Relaxed point defects in Li2ZnSiTe4 (I-42m)

Each is one defect in a periodic cell, named by the atoms that it adds and removes. Nearby atoms may have rearranged, and its site needn't be the most stable one. Unless it was free, the lattice is the bulk crystal's, which may come from another functional.

Li in place of one Te atom (Li13Si6Te23Zn6, charge +3), relaxed in r2SCAN+rVV10:
48
Lattice="8.9442 2.9814 6.3862 2.9814 8.9442 -6.3862 -2.9814 8.9442 6.3862" pbc="T T T"
Li 3.307 11.588 -3.334
Li 1.58 13.246 -1.724
Te 4.322 7.411 -1.59
Te 1.608 10.32 -1.615
Te 7.626 10.376 -1.611
Te 4.486 13.459 -1.574
Te 1.521 4.337 -1.4
Zn 6.061 11.868 -0.062
Si 3.041 8.932 -0.026
Si 3.104 14.9 0.01
Zn 0.034 6.067 0.136
Te 7.522 7.444 1.421
Te 4.526 10.319 1.428
Te 1.633 13.409 1.407
Te 4.453 16.438 1.439
Te 4.518 4.451 1.529
Te 10.332 10.201 1.538
Te 7.541 13.431 1.494
Te 1.624 7.586 1.566
Li 6.047 8.905 3.148
Li -0.021 9.01 3.107
Li 3.059 11.814 3.062
Li 0.007 14.71 3.118
Li 5.971 14.906 3.101
Li 3.036 6.017 3.188
Li 8.943 11.872 3.15
Li 3.144 17.635 3.409
Te 4.567 13.295 4.732
Te -1.318 7.314 4.781
Te 7.457 16.43 4.752
Te 7.575 4.525 4.909
Te 4.7 7.316 4.862
Te 1.481 10.426 4.858
Te 7.465 10.428 4.857
Si 0.49 12.304 6.02
Zn 8.599 20.326 6.035
Zn 3.083 14.91 6.225
Zn 3.204 8.902 6.347
Si 6.01 11.911 6.277
Zn 8.897 14.792 6.309
Si 5.969 17.794 6.308
Si 6.053 5.874 6.433
Te 4.599 10.533 7.837
Te 7.394 13.34 7.826
Te 7.594 7.227 7.976
Li 5.999 8.941 9.366
Li 6.023 14.899 9.468
Li 3.153 11.958 9.567

Li in place of one Te atom (Li13Si6Te23Zn6, charge -3), relaxed in r2SCAN+rVV10:
48
Lattice="8.9442 2.9814 6.3862 2.9814 8.9442 -6.3862 -2.9814 8.9442 6.3862" pbc="T T T"
Zn 2.947 9.339 -5.59
Li 3.142 11.372 -3.878
Li 5.496 9.719 -3.199
Te 5.128 12.425 -2.377
Te 4.434 7.634 -1.658
Te 1.497 4.371 -1.496
Te 1.622 10.409 -1.532
Te 7.697 10.062 -1.345
Si 3.177 15.088 -0.197
Zn 6.028 11.696 -0.071
Si 2.963 8.883 -0.03
Zn 0.235 11.95 0.116
Si 2.952 3.057 0.234
Te 4.559 4.731 1.28
Te 1.499 7.489 1.515
Te 4.433 10.241 1.519
Te 1.72 13.603 1.52
Te 7.236 13.554 1.519
Te 7.566 7.32 1.587
Te 4.124 16.838 1.692
Te 10.289 10.272 1.761
Li 3.051 11.93 3.092
Li 2.98 5.868 3.173
Li 8.803 12.026 3.216
Li 5.862 15.267 3.166
Li 5.925 8.768 3.252
Li -0.047 8.907 3.327
Li 0.039 14.792 3.258
Li 8.868 5.735 3.364
Li 5.112 3.348 3.516
Te 4.657 13.378 4.739
Te 1.451 10.66 4.81
Te 7.336 10.467 4.905
Te 7.134 4.458 5.034
Te 4.284 7.462 5.006
Te 7.578 16.381 4.973
Te -1.68 7.64 5.07
Zn 3.123 15.041 6.14
Si 5.798 6.007 6.433
Zn 8.904 8.866 6.386
Si 5.978 11.988 6.422
Zn 2.885 9.203 6.523
Li -0.466 9.496 6.569
Si 6.13 17.697 6.582
Te 7.477 13.372 7.921
Te 7.333 7.348 7.999
Te 4.452 10.767 8.019
Li 5.953 9.121 9.642

Li in place of one Te atom (Li13Si6Te23Zn6, charge +2, atomic moments summing to 0.5 μB), relaxed in r2SCAN+rVV10:
48
Lattice="8.9442 2.9814 6.3862 2.9814 8.9442 -6.3862 -2.9814 8.9442 6.3862" pbc="T T T"
Li 3.349 11.594 -3.369
Li 1.571 13.222 -1.75
Te 4.427 7.466 -1.587
Te 1.631 10.309 -1.624
Te 7.644 10.392 -1.587
Te 4.491 13.468 -1.577
Te 1.634 4.412 -1.501
Zn 0.109 5.965 0.018
Si 3.062 8.908 -0.029
Zn 6.044 11.862 -0.035
Si 3.075 14.909 -0.014
Te 7.538 7.435 1.433
Te 1.616 13.413 1.389
Te 4.414 16.439 1.435
Te 4.503 4.431 1.504
Te 1.634 7.536 1.517
Te 10.367 10.233 1.518
Te 4.495 10.329 1.462
Te 7.542 13.437 1.509
Li 0.1 8.987 3.143
Li 3.061 11.893 3.097
Li 0.098 14.8 3.124
Li 5.952 14.93 3.091
Li 3.095 5.985 3.159
Li 6.033 8.886 3.161
Li 8.94 11.851 3.159
Li 3.096 17.807 3.299
Te -1.336 7.313 4.738
Te 1.502 10.506 4.827
Te 4.603 13.316 4.775
Te 7.455 16.414 4.766
Te 7.558 4.56 4.871
Te 4.664 7.332 4.892
Te 7.458 10.417 4.87
Zn 8.591 20.371 5.985
Zn 3.099 8.964 6.286
Si 6.015 11.892 6.31
Zn 8.889 14.749 6.321
Zn 3.046 14.844 6.288
Si 5.977 17.791 6.326
Si 6.045 5.884 6.427
Si 0.127 11.953 6.362
Te 4.577 10.512 7.845
Te 7.415 13.3 7.874
Te 7.612 7.217 7.954
Li 5.992 8.907 9.339
Li 3.117 11.995 9.54
Li 6.09 14.959 9.52

Li in place of one Te atom (Li13Si6Te23Zn6, charge -2, atomic moments summing to 0.4 μB), relaxed in r2SCAN+rVV10:
48
Lattice="8.9442 2.9814 6.3862 2.9814 8.9442 -6.3862 -2.9814 8.9442 6.3862" pbc="T T T"
Li 3.142 11.254 -3.883
Li 5.701 9.695 -3.017
Te 5.116 12.376 -2.382
Te 4.461 7.656 -1.632
Te 1.5 4.445 -1.526
Te 1.617 10.384 -1.55
Te 7.761 10.139 -1.286
Si 3.192 15.07 -0.158
Zn 5.994 11.708 -0.05
Si 2.958 8.884 -0.014
Zn 0.241 11.949 0.089
Si 2.876 3.075 0.198
Zn 11.631 12.065 0.295
Te 4.514 4.712 1.278
Te 1.5 7.49 1.534
Te 4.416 10.253 1.535
Te 1.722 13.597 1.509
Te 7.228 13.555 1.536
Te 7.561 7.354 1.6
Te 4.13 16.819 1.719
Te 10.312 10.322 1.792
Li 3.052 11.95 3.121
Li 2.956 5.835 3.198
Li 5.879 15.277 3.201
Li 5.896 8.78 3.267
Li -0.021 8.961 3.304
Li 8.74 12.023 3.264
Li 0.107 14.833 3.258
Li 5.175 3.294 3.438
Te 1.432 10.679 4.843
Te 4.658 13.393 4.758
Te 7.301 10.449 4.942
Te 7.121 4.548 4.964
Te 4.261 7.459 5.022
Te -1.658 7.646 5.039
Te 7.593 16.415 4.984
Zn 3.114 15.028 6.166
Zn 8.897 8.883 6.41
Si 5.968 12.001 6.442
Si 5.77 6.032 6.471
Zn 2.877 9.208 6.543
Li -0.413 9.469 6.567
Si 6.151 17.704 6.602
Te 7.484 13.393 7.913
Te 7.368 7.299 8.014
Te 4.445 10.766 8.042
Li 5.955 9.099 9.6
Li 5.944 14.743 9.722

Zn in place of one Te atom (Li12Si6Te23Zn7, charge +2), relaxed in r2SCAN+rVV10:
48
Lattice="8.9442 2.9814 6.3862 2.9814 8.9442 -6.3862 -2.9814 8.9442 6.3862" pbc="T T T"
Li 5.958 9.035 -3.024
Li 3.089 11.978 -2.979
Te 1.644 4.436 -1.657
Te 4.411 7.524 -1.497
Te 1.6 10.402 -1.487
Te 4.451 13.697 -1.454
Te 7.543 10.479 -1.438
Zn 0.125 5.975 -0.064
Si 3.019 8.968 0.038
Zn 0.022 11.969 0.006
Si 8.69 8.775 0.079
Zn 5.938 12.029 0.057
Si 3.026 15.027 0.139
Te 4.266 4.162 1.53
Te 7.253 7.326 1.536
Te 1.638 7.478 1.523
Te 4.443 10.418 1.528
Te 1.572 13.561 1.531
Te 7.484 13.586 1.618
Te 4.388 16.586 1.565
Te 9.981 10.111 1.798
Li 0.066 8.952 3.091
Li 3.072 12.022 3.139
Li 3.12 5.988 3.183
Li 5.991 9.008 3.22
Li 0.078 14.985 3.172
Li 8.875 12.069 3.302
Li 5.92 15.086 3.259
Te 1.585 10.477 4.713
Te 4.694 7.351 4.919
Te 7.441 10.513 4.9
Te 4.577 13.373 4.875
Te 7.392 16.585 4.948
Te -1.451 7.665 5.092
Te 7.605 4.489 5.161
Zn -1.777 10.263 6.202
Si 0.003 11.796 6.198
Zn 8.158 20.016 6.196
Zn 3.088 8.983 6.335
Si 6.015 11.949 6.392
Zn 2.817 14.691 6.375
Si 6.022 6.018 6.576
Te 4.632 10.477 7.904
Te 7.429 13.395 7.911
Te 7.631 7.366 7.972
Li 5.953 14.921 9.519
Li 6.117 9.002 9.598
Li 3.122 11.916 9.566

Zn in place of one Te atom (Li12Si6Te23Zn7, charge -2), loosely relaxed in r2SCAN+rVV10:
48
Lattice="8.9442 2.9814 6.3862 2.9814 8.9442 -6.3862 -2.9814 8.9442 6.3862" pbc="T T T"
Zn 2.835 9.093 -5.847
Li 2.848 11.048 -3.7
Li 5.448 9.711 -2.645
Te 4.72 12.398 -2.371
Te 1.588 4.351 -1.507
Te 4.42 7.501 -1.524
Te 1.447 10.198 -1.478
Te 7.734 10.274 -1.346
Zn 5.879 11.771 -0.15
Si 3.199 15.32 -0.236
Si 2.898 8.782 0.04
Zn -0.007 5.771 0.069
Zn 0.23 12.014 0.055
Zn 1.938 1.193 1.096
Te 4.57 4.462 1.384
Te 1.784 13.678 1.372
Te 4.392 10.226 1.487
Te 7.1 13.583 1.51
Te 1.502 7.359 1.615
Te 7.556 7.398 1.599
Te 3.973 17.138 1.64
Te 10.266 10.305 1.808
Li 3.179 12.101 2.994
Li 5.734 15.437 3.134
Li 5.934 3.032 3.246
Li 2.968 5.647 3.212
Li 8.595 11.949 3.188
Li 0.119 14.77 3.185
Li 5.836 8.77 3.264
Li 0.01 8.972 3.277
Te 1.632 10.674 4.625
Te 4.719 13.419 4.788
Te 7.334 10.335 4.945
Te 7.541 16.475 4.946
Te 4.248 7.346 4.968
Te -1.673 7.812 5.014
Te 7.267 4.523 5.109
Si 0.153 11.854 6.345
Zn 3.107 14.907 6.302
Zn 2.882 9.182 6.422
Si 6.057 11.972 6.4
Si 5.751 5.982 6.47
Si 6.088 17.778 6.551
Te 4.595 10.591 7.927
Te 7.507 13.406 7.898
Te 7.344 7.213 8.043
Li 6.098 9.094 9.674
Li 5.95 14.735 9.72

Zn in place of one Te atom (Li12Si6Te23Zn7, charge +1, atomic moments summing to 0.5 μB), loosely relaxed in r2SCAN+rVV10:
48
Lattice="8.9442 2.9814 6.3862 2.9814 8.9442 -6.3862 -2.9814 8.9442 6.3862" pbc="T T T"
Li 2.969 5.996 -3.238
Li 5.764 9.001 -3.155
Li 3.121 11.77 -3.126
Te 1.601 4.423 -1.557
Te 4.36 7.479 -1.491
Te 1.555 10.374 -1.501
Te 7.451 10.412 -1.546
Te 4.391 13.587 -1.521
Zn 0.074 5.961 0.015
Si 2.971 8.948 0.03
Si 8.815 8.889 -0.035
Zn 5.932 11.979 0.009
Si 2.935 14.977 0.008
Zn 11.636 11.643 0.142
Zn 1.527 1.343 0.681
Te 4.432 4.357 1.546
Te 7.436 7.471 1.507
Te 4.427 10.38 1.511
Te 1.538 13.531 1.503
Te 4.284 16.535 1.486
Te 1.587 7.505 1.565
Te 10.119 10.253 1.644
Te 7.438 13.553 1.569
Li 3.041 12.005 3.105
Li 3.07 5.987 3.219
Li 8.922 5.954 3.183
Li 0.014 8.979 3.18
Li 5.972 8.976 3.213
Li 5.855 15.05 3.186
Li 8.847 12.014 3.256
Te 1.568 10.514 4.784
Te 4.633 7.369 4.927
Te -1.49 7.536 4.944
Te 7.429 10.478 4.909
Te 4.567 13.348 4.857
Te 7.379 16.509 4.859
Te 7.493 4.488 4.997
Si 0.125 11.95 6.278
Zn 3.07 8.982 6.382
Si 6 11.933 6.4
Zn 2.973 14.851 6.359
Zn 8.939 14.948 6.377
Si 6.003 5.936 6.475
Te 7.583 7.257 7.948
Te 4.631 10.468 7.944
Te 7.413 13.395 7.898
Li 6.106 8.895 9.57
Li 3.081 11.891 9.609

Zn in place of one Li atom (Li31Si16Te64Zn17, charge +1), relaxed in r2SCAN+rVV10:
128
Lattice="11.9256 11.9256 0 -11.9256 11.9256 0 0 11.9256 12.7724" pbc="T T T"
Si 2.981 3.026 0.041
Zn 0.038 6.014 0.029
Si 8.947 14.867 0.04
Zn -0.039 23.807 0.032
Te -4.418 7.521 1.506
Te 1.556 7.567 1.538
Te -7.513 10.367 1.505
Te -1.565 10.395 1.512
Te 4.403 10.391 1.518
Te -4.41 13.485 1.511
Te 1.544 13.488 1.512
Te 7.489 13.476 1.542
Te -1.561 16.336 1.513
Te 4.39 16.34 1.51
Te -7.506 16.359 1.544
Te -4.419 19.439 1.521
Te 1.547 19.432 1.512
Te -1.575 22.267 1.542
Te -1.554 4.437 1.593
Te -10.379 13.464 1.592
Zn -0.001 2.989 3.192
Li 3.019 6.039 3.16
Li -5.96 8.951 3.195
Li -0.007 8.996 3.195
Li 5.963 8.964 3.188
Li -8.891 11.895 3.215
Li -2.978 11.95 3.195
Li 2.972 11.945 3.189
Li 8.904 11.897 3.161
Li -5.933 14.926 3.191
Li -0.003 14.92 3.192
Li 5.924 14.919 3.193
Li -2.972 17.897 3.189
Li 2.977 17.894 3.194
Li 8.902 17.935 3.226
Li 0.001 20.85 3.191
Te -1.439 7.419 4.844
Te -7.349 13.347 4.839
Te -10.474 16.472 4.783
Te 7.36 16.474 4.845
Te 1.45 22.407 4.839
Te -1.443 25.287 4.793
Te -4.523 10.503 4.862
Te 1.431 10.515 4.875
Te -1.419 13.361 4.872
Te 4.526 13.355 4.873
Te -4.518 16.471 4.868
Te 1.429 16.464 4.868
Te -7.379 19.334 4.876
Te -1.42 19.312 4.872
Te 4.536 19.318 4.865
Te -4.533 22.427 4.878
Zn -8.898 14.88 6.342
Si 11.879 17.887 6.342
Si 0.049 23.855 6.34
Zn 2.978 8.962 6.387
Si -5.951 11.917 6.391
Si -0.007 11.931 6.398
Si 5.949 11.926 6.388
Zn -2.977 14.908 6.394
Zn 2.969 14.912 6.393
Zn 8.897 14.939 6.355
Si -5.953 17.891 6.383
Si 0.003 17.884 6.395
Si 5.948 17.895 6.396
Zn -2.98 20.859 6.384
Zn 2.992 20.856 6.399
Zn 8.93 20.885 6.402
Te -1.431 10.497 7.919
Te -4.541 13.358 7.913
Te 1.417 13.361 7.918
Te -7.407 16.46 7.88
Te -1.431 16.463 7.917
Te 4.523 16.465 7.914
Te -10.515 19.276 7.857
Te -4.537 19.315 7.921
Te 1.417 19.326 7.915
Te 7.383 19.316 7.911
Te -7.402 22.436 7.926
Te 4.527 22.433 7.907
Te -1.422 22.476 7.854
Te -4.536 25.291 7.889
Te 1.43 25.312 7.856
Te -1.441 28.369 7.863
Li -2.973 11.946 9.59
Li 2.965 11.944 9.595
Li -5.947 14.943 9.583
Li 0.002 14.922 9.591
Li 5.947 14.904 9.589
Li -8.954 17.888 9.562
Li -2.97 17.898 9.591
Li 2.968 17.897 9.589
Li 8.945 17.887 9.568
Li -11.909 20.866 9.571
Li -5.962 20.881 9.577
Li -0.012 20.903 9.567
Li 5.964 20.886 9.579
Li -2.975 23.873 9.563
Li 2.978 23.882 9.563
Li 0.001 26.845 9.563
Te -7.522 19.443 11.229
Te 4.409 19.449 11.246
Te -4.392 22.301 11.231
Te 1.563 22.315 11.24
Te -1.55 25.415 11.237
Te 4.421 25.419 11.237
Te -4.412 28.262 11.243
Te 1.555 28.262 11.238
Te -1.554 31.369 11.241
Te -1.525 13.481 11.292
Te -4.357 16.334 11.299
Te 1.541 16.345 11.294
Te -1.535 19.441 11.266
Te -10.376 22.311 11.272
Te 7.527 22.306 11.251
Te -7.555 25.416 11.3
Zn 5.971 17.903 12.757
Si -2.978 20.879 12.771
Si 2.991 20.892 12.759
Si 8.932 20.854 12.764
Zn -5.945 23.849 12.768
Zn 5.951 23.849 12.757
Zn 0 23.864 12.76
Si -2.981 26.837 12.76
Si 2.975 26.83 12.759
Zn -0.009 29.806 12.761
Zn 5.944 29.817 12.77
Si 2.978 32.783 12.769

Li in place of one Zn atom (Li33Si16Te64Zn15, charge -1), relaxed in r2SCAN+rVV10:
128
Lattice="11.9256 11.9256 0 -11.9256 11.9256 0 0 11.9256 12.7724" pbc="T T T"
Si 2.982 8.941 0.005
Zn -5.99 11.931 0
Zn -0.004 11.925 0
Zn 5.984 11.919 0.003
Si -2.985 14.903 0.004
Zn 0.002 17.895 -0.001
Zn 5.962 17.884 0.01
Si -8.94 14.927 0.061
Si -2.994 20.845 0.063
Te -1.588 4.422 1.496
Te -4.413 7.53 1.531
Te 1.539 7.525 1.525
Te -7.527 10.353 1.495
Te -1.566 10.377 1.521
Te 4.402 10.375 1.527
Te -4.418 13.48 1.525
Te 1.549 13.479 1.522
Te 7.514 13.501 1.497
Te -1.557 16.329 1.525
Te 4.4 16.323 1.533
Te -7.488 16.383 1.53
Te -4.457 19.397 1.53
Te 1.578 19.429 1.496
Te -10.337 13.537 1.56
Te -1.602 22.24 1.56
Li -0.007 3.011 3.16
Li -2.976 5.977 3.189
Li 2.982 5.982 3.197
Li -5.971 8.968 3.185
Li -0.006 8.962 3.202
Li 5.964 8.951 3.196
Li -8.939 11.943 3.155
Li -2.98 11.939 3.201
Li 2.979 11.933 3.204
Li 8.946 11.932 3.157
Li -5.966 14.924 3.194
Li 0 14.91 3.203
Li 5.969 14.903 3.188
Li -2.98 17.895 3.196
Li 2.981 17.894 3.189
Li 0.01 20.862 3.157
Te 1.434 22.428 4.844
Te -1.422 25.284 4.846
Te -1.426 7.398 4.873
Te -4.531 10.501 4.868
Te 1.428 10.502 4.886
Te -7.387 13.344 4.852
Te -1.422 13.354 4.885
Te 4.541 13.356 4.871
Te -10.508 16.467 4.855
Te -4.525 16.459 4.875
Te 1.435 16.46 4.87
Te 7.393 16.465 4.859
Te -7.391 19.329 4.879
Te -1.403 19.319 4.851
Te 4.544 19.318 4.86
Te -4.526 22.442 4.851
Si -5.966 11.93 6.384
Si -0.004 11.923 6.413
Zn -8.949 14.906 6.361
Zn -2.982 14.906 6.409
Zn 2.975 14.898 6.396
Zn 8.946 14.899 6.377
Si -11.924 17.888 6.388
Si -5.963 17.888 6.385
Si -0.005 17.886 6.386
Si 5.961 17.886 6.387
Zn -8.949 20.872 6.412
Zn -2.976 20.872 6.357
Zn 2.974 20.876 6.374
Zn 8.944 20.877 6.399
Si -5.962 23.842 6.386
Si 0 23.85 6.363
Te -1.443 10.503 7.931
Te -4.547 13.346 7.917
Te 1.421 13.356 7.929
Te -7.406 16.46 7.892
Te -1.421 16.464 7.917
Te 4.529 16.465 7.915
Te -10.523 19.323 7.92
Te -4.533 19.328 7.889
Te 1.422 19.324 7.901
Te 7.38 19.316 7.916
Te -7.398 22.44 7.919
Te -1.433 22.429 7.888
Te 4.526 22.425 7.901
Te -4.542 25.283 7.904
Te 1.421 25.281 7.889
Te -1.437 28.385 7.903
Li -5.969 14.924 9.578
Li 0.003 14.93 9.614
Li -8.945 17.899 9.577
Li -2.986 17.903 9.575
Li 2.973 17.903 9.584
Li -5.958 20.878 9.575
Li 0.002 20.889 9.571
Li 5.966 20.892 9.587
Li -8.938 23.858 9.617
Li -2.98 23.861 9.571
Li 2.976 23.861 9.573
Li 8.923 23.867 9.617
Li -5.968 26.833 9.588
Li 0.001 26.838 9.571
Li -2.979 29.82 9.586
Li -0.01 32.792 9.613
Te -1.598 13.531 11.207
Te -4.445 16.379 11.243
Te -7.464 19.398 11.241
Te -1.553 19.457 11.244
Te 4.407 19.455 11.241
Te -10.317 22.238 11.207
Te -4.407 22.311 11.249
Te 4.417 25.397 11.248
Te -4.4 28.253 11.245
Te 1.563 28.253 11.248
Te 1.579 16.353 11.274
Te 1.56 22.302 11.255
Te 7.524 22.27 11.278
Te -7.518 25.438 11.275
Te -1.55 25.407 11.25
Te -1.574 31.355 11.275
Si -2.994 14.919 12.71
Si -8.928 20.845 12.709
Zn -0.01 17.881 12.77
Zn 5.957 17.887 12.764
Si -2.991 20.872 12.768
Li -11.924 23.846 12.769
Si 2.988 26.825 12.77
